Relaxed crystal structures

Dy2CuP2 (P63/mmc), relaxed in r2SCAN:
{"group": "P6_3/mmc", "cell": {"a": 3.964, "c": 14.149}, "sites": [["Dy", "4f", "1/3", "2/3", 0.6099], ["Cu", "2b", 0, 0, 0.25], ["P", "2a", 0, 0, 0], ["P", "2c", "1/3", "2/3", 0.25]]}

Zr2MoP2 (P4/mbm), relaxed in r2SCAN:
{"group": "P4/mbm", "cell": {"a": 6.676, "c": 3.691}, "sites": [["Zr", "4h", 0.1622, 0.6622, 0.5], ["Mo", "2a", 0, 0, 0], ["P", "4g", 0.3554, 0.8554, 0]]}

Zr2BeP2 (P63/mmc), relaxed in r2SCAN:
{"group": "P6_3/mmc", "cell": {"a": 3.629, "c": 13.659}, "sites": [["Zr", "4f", "1/3", "2/3", 0.6202], ["Be", "2b", 0, 0, 0.25], ["P", "2a", 0, 0, 0], ["P", "2c", "1/3", "2/3", 0.25]]}

CuSi2P2 (I41/amd), relaxed in r2SCAN:
{"group": "I4_1/amd", "origin": 1, "cell": {"a": 3.598, "c": 27.997}, "sites": [["Cu", "4a", 0, 0, 0], ["P", "8e", 0, 0, 0.1998], ["Si", "8e", 0, 0, 0.4014]]}

CuGe2P2 (I41/amd), relaxed in r2SCAN:
{"group": "I4_1/amd", "origin": 1, "cell": {"a": 3.718, "c": 28.077}, "sites": [["Cu", "4a", 0, 0, 0], ["P", "8e", 0, 0, 0.203], ["Ge", "8e", 0, 0, 0.4029]]}

CuSi2P2 (P1), relaxed in r2SCAN:
{"group": "P1", "cell": {"a": 6.406, "b": 6.656, "c": 6.168, "alpha": 102.19, "beta": 92.92, "gamma": 133.99}, "sites": [["Cu", "1a", 0, 0, 0], ["Cu", "1a", 0.3196, 0.1618, 0.6407], ["Si", "1a", 0.7851, 0.404, 0.2481], ["Si", "1a", 0.2038, 0.6052, 0.8431], ["Si", "1a", 0.5849, 0.791, 0.4322], ["Si", "1a", 0.719, 0.2381, 0.5698], ["P", "1a", 0.1423, 0.4411, 0.1427], ["P", "1a", 0.5427, 0.6331, 0.7263], ["P", "1a", 0.9388, 0.8401, 0.3076], ["P", "1a", 0.3758, 0.0531, 0.9348]]}

CdSn2P2 (I41/amd), relaxed in r2SCAN:
{"group": "I4_1/amd", "origin": 1, "cell": {"a": 4.255, "c": 30.536}, "sites": [["Cd", "4a", 0, 0, 0], ["P", "8e", 0, 0, 0.2019], ["Sn", "8e", 0, 0, 0.4047]]}

In2GeP2 (R3m), relaxed in r2SCAN:
{"group": "R3m", "cell": {"a": 4.136, "c": 50.91}, "sites": [["Ge", "3a", 0, 0, 0], ["Ge", "3a", 0, 0, 0.6512], ["In", "3a", 0, 0, 0.397], ["In", "3a", 0, 0, 0.7977], ["In", "3a", 0, 0, 0.1982], ["In", "3a", 0, 0, 0.599], ["P", "3a", 0, 0, 0.0464], ["P", "3a", 0, 0, 0.4469], ["P", "3a", 0, 0, 0.8475], ["P", "3a", 0, 0, 0.2481]]}

In2SnP2 (R3m), relaxed in r2SCAN:
{"group": "R3m", "cell": {"a": 4.272, "c": 52.429}, "sites": [["Sn", "3a", 0, 0, 0], ["Sn", "3a", 0, 0, 0.6445], ["In", "3a", 0, 0, 0.3974], ["In", "3a", 0, 0, 0.7951], ["In", "3a", 0, 0, 0.1926], ["In", "3a", 0, 0, 0.5905], ["P", "3a", 0, 0, 0.0486], ["P", "3a", 0, 0, 0.4462], ["P", "3a", 0, 0, 0.8438], ["P", "3a", 0, 0, 0.2414]]}

CuSi2P2 (Cm), relaxed in r2SCAN:
{"group": "Cm", "cell": {"a": 12.435, "b": 3.593, "c": 9.309, "beta": 119.18}, "sites": [["Cu", "2a", 0, 0, 0], ["Cu", "2a", 0.2005, 0, 0.7988], ["Si", "2a", 0.4096, 0, 0.6015], ["Si", "2a", 0.6159, 0, 0.3946], ["Si", "2a", 0.8006, 0, 0.1873], ["Si", "2a", 0.4119, 0, 0.3503], ["P", "2a", 0.6062, 0, 0.1475], ["P", "2a", 0.8032, 0, 0.9511], ["P", "2a", 0.0044, 0, 0.7582], ["P", "2a", 0.2122, 0, 0.5587]]}

CuGe2P2 (P1), relaxed in r2SCAN:
{"group": "P1", "cell": {"a": 6.552, "b": 6.777, "c": 6.374, "alpha": 101.72, "beta": 94.08, "gamma": 133.58}, "sites": [["Cu", "1a", 0, 0, 0], ["Cu", "1a", 0.3264, 0.1704, 0.6336], ["Ge", "1a", 0.7915, 0.4096, 0.2329], ["Ge", "1a", 0.215, 0.6144, 0.8362], ["Ge", "1a", 0.5897, 0.789, 0.4241], ["Ge", "1a", 0.7187, 0.2416, 0.5583], ["P", "1a", 0.1421, 0.4315, 0.1281], ["P", "1a", 0.5565, 0.6366, 0.7256], ["P", "1a", 0.9593, 0.8601, 0.3047], ["P", "1a", 0.367, 0.0583, 0.9245]]}

CuGe2P2 (I-4), relaxed in PBEsol:
{"group": "I-4", "cell": {"a": 8.444, "c": 5.438}, "sites": [["Cu", "2a", 0, 0, 0], ["Cu", "2c", 0, 0.5, 0.25], ["Ge", "8g", 0.1914, 0.4027, -0.0105], ["P", "8g", 0.1862, 0.8969, 0.2482]]}
